Orthorhombic Be3La2As3P from first principles

Be3La2As3P was built from Be3La2P4 (P-6m2; itself a randomly generated crystal) by replacing 75% of the P by As in an ordered pattern.

How was it computed?
Structure relaxed by PBE in the program VASP.

Computing times, on virtual CPUs of a shared server
Method | k-points | One run
PBE (VASP) | 5×5×7 | 3.4 min on 1 CPU
One run is the wall time to compute the 9-atom cell from scratch, at fixed geometry with those k-points, plus any analysis of its bands, orbitals and charges, which differs between methods.

A machine-learned potential finds that this structure, once disturbed, distorts and gains at least 22 meV per atom. The density of states is a broadened average over interpolated bands, and can be 20% or more from the value at the Fermi level itself. The formation energy's elemental references include orthorhombic P.

Where are the atoms?
data_Be3La2As3P
_symmetry_space_group_name_H-M 'Amm2'
_symmetry_Int_Tables_number 38
_cell_length_a 4.257
_cell_length_b 7.582
_cell_length_c 13.296
_cell_angle_alpha 90
_cell_angle_beta 90
_cell_angle_gamma 90
loop_
_atom_site_label
_atom_site_fract_x
_atom_site_fract_y
_atom_site_fract_z
Be1 0 0 0.1621
Be2 0 0.2548 0.423
As1 0 0 0.0022
As2 0 0.2542 0.2512
P1 0 0 0.4957
La1 0.5 0 0.6578
La2 0.5 0 0.3336

What does the calculation predict?
Property | PBE
Formation energy (eV/atom) | −0.611
Volume per atom (Å³) | 23.84
Density of states within 0.4 eV of E_F (states/eV per atom) | 0.21

It has no band gap in PBE, and the states at the Fermi level are mainly As p and La d.